Relaxed structures: I4mm Pb2ZrTiO6(110) [perovskite (100)] on Cmcm Sr3Sn2O7(100)

1 cell of Pb2ZrTiO6(110) on 1 of Sr3Sn2O7(100), with [1-1-1] along [001]; the film is strained by +1.3% and −2.0% in the plane and +0.5% along its normal. The learned potential PET-MAD placed the film on the substrate, for up to three pairs of terminations. DFT then relaxed up to 6 Å on each side of the interface, with the rest of the substrate held and the rest of the film rigid, and the same atoms of each slab alone.

The interface (58 O, 10 Pb, 8 Sn, 12 Sr, 5 Ti and 5 Zr atoms), relaxed in r2SCAN+rVV10:
98
Lattice="5.7091 0 0 0 5.7909 0 0 0 51.84" pbc="T T F"
O 1.438 1.78 6.722
O 4.27 4.007 6.722
Sr 4.271 1.554 6.942
Sr 1.43 4.234 6.944
O 5.701 0.005 8.466
O 2.845 5.782 8.479
Sn 1.426 1.437 8.72
Sn 4.282 4.35 8.721
O 0.005 2.9 9.03
O 2.86 2.887 9.038
O 1.421 1.052 10.74
Sr 1.431 4.325 10.749
O 4.282 4.738 10.74
Sr 4.281 1.466 10.751
O 0 2.896 12.461
O 2.854 2.896 12.461
Sn 1.427 1.442 12.756
Sn 4.282 4.349 12.756
O 0 0 12.998
O 2.854 0 12.998
Sr 4.282 1.51 14.571
Sr 1.427 4.281 14.571
O 1.427 1.758 14.783
O 4.282 4.033 14.783
O 4.282 1.137 16.955
O 1.427 4.654 16.955
Sr 1.427 1.386 17.166
Sr 4.282 4.405 17.166
O 0 2.896 18.739
O 2.854 2.896 18.739
Sn 4.282 1.453 18.981
Sn 1.427 4.338 18.981
O 0 0 19.277
O 2.854 0 19.277
Sr 1.371 1.432 21.008
O 4.342 1.843 20.996
O 1.475 3.952 20.999
Sr 4.229 4.364 21.014
O 2.718 0.164 22.72
O 5.578 5.629 22.748
Sn 4.31 1.455 22.991
Sn 1.462 4.342 23.007
O 0.199 2.729 23.292
O 3.056 3.074 23.284
O 4.23 1.106 24.986
Sr 1.581 1.47 25.036
Sr 4.45 4.343 25.036
O 1.422 4.679 25.037
O 0.129 2.857 26.742
O 2.905 3.029 26.789
Ti 1.561 4.373 26.945
Zr 4.404 1.467 27.002
O 2.699 0.07 27.14
O 5.619 5.607 27.124
O 1.322 4.153 28.925
Pb 4.611 4.421 28.972
Pb 1.75 1.456 29.075
O 4.185 1.556 29.07
O 2.8 0.104 30.942
O 5.59 5.743 30.938
Ti 4.43 1.467 31.012
Zr 1.558 4.325 30.994
O 2.84 2.773 31.075
O 5.654 2.834 31.075
Pb 1.784 1.475 32.942
O 4.171 1.398 32.96
O 1.32 4.283 33.081
Pb 4.641 4.367 33.099
Zr 4.407 1.438 35.041
O 2.75 2.856 35.044
O 5.656 2.988 35.043
Ti 1.591 4.316 35.041
O 5.65 5.638 35.036
O 2.745 5.757 35.037
O 1.317 4.293 36.999
Pb 4.639 4.37 36.98
O 4.175 1.388 37.12
Pb 1.786 1.471 37.138
O 2.802 0.092 39.081
Ti 4.446 1.421 39.08
O 2.796 2.743 39.075
O 5.599 2.862 39.075
Zr 1.552 4.333 39.08
O 5.605 5.752 39.082
Pb 1.738 1.496 40.996
O 4.185 1.458 41.042
Pb 4.591 4.199 41.086
O 1.3 4.237 41.16
O 2.486 2.551 43.035
Zr 4.406 1.336 43.139
O 5.391 3.161 43.066
Ti 1.569 4.314 43.169
O 3.037 5.449 43.214
O 0.246 0.052 43.251
O 1.347 3.945 45.004
Pb 1.816 1.658 45.081
O 4.107 1.806 45.118
Pb 4.705 4.105 45.05

The strained slab of I4mm Pb2ZrTiO6(110) [perovskite (100)] alone (30 O, 10 Pb, 5 Ti and 5 Zr atoms), relaxed in r2SCAN+rVV10:
50
Lattice="5.7091 0 0 0 5.7909 0 0 0 32" pbc="T T F"
O 0.028 2.945 6.922
O 0.031 5.668 6.922
Zr 4.404 1.42 7.006
O 2.825 2.908 6.992
O 2.834 5.691 6.962
Ti 1.533 4.323 7.103
Pb 4.449 4.319 8.558
O 1.386 4.31 8.896
O 4.248 1.402 8.962
Pb 1.732 1.456 9
O 2.799 0.1 10.938
O 2.825 2.764 10.943
Ti 4.442 1.423 10.986
O 5.658 2.807 10.982
Zr 1.534 4.335 10.99
O 5.613 5.765 11.017
O 4.162 1.402 12.916
Pb 1.775 1.479 12.898
O 1.311 4.287 13.037
Pb 4.631 4.371 13.056
Zr 4.398 1.442 14.998
O 2.741 2.86 15
O 5.647 2.992 14.999
Ti 1.582 4.32 14.998
O 5.641 5.642 14.993
O 2.736 5.761 14.993
Pb 4.63 4.374 16.936
O 1.308 4.297 16.955
O 4.165 1.392 17.076
Pb 1.777 1.475 17.094
O 2.793 0.096 19.038
Ti 4.437 1.425 19.037
O 2.786 2.747 19.031
O 5.59 2.866 19.032
Zr 1.543 4.337 19.036
O 5.595 5.755 19.039
Pb 1.728 1.501 20.952
O 4.176 1.462 20.998
Pb 4.581 4.203 21.042
O 1.29 4.24 21.116
O 2.477 2.555 22.991
O 5.382 3.165 23.023
Zr 4.397 1.34 23.096
Ti 1.559 4.318 23.125
O 0.236 0.056 23.208
O 3.027 5.453 23.17
Pb 1.807 1.662 25.037
O 1.338 3.949 24.96
Pb 4.696 4.109 25.007
O 4.097 1.81 25.074
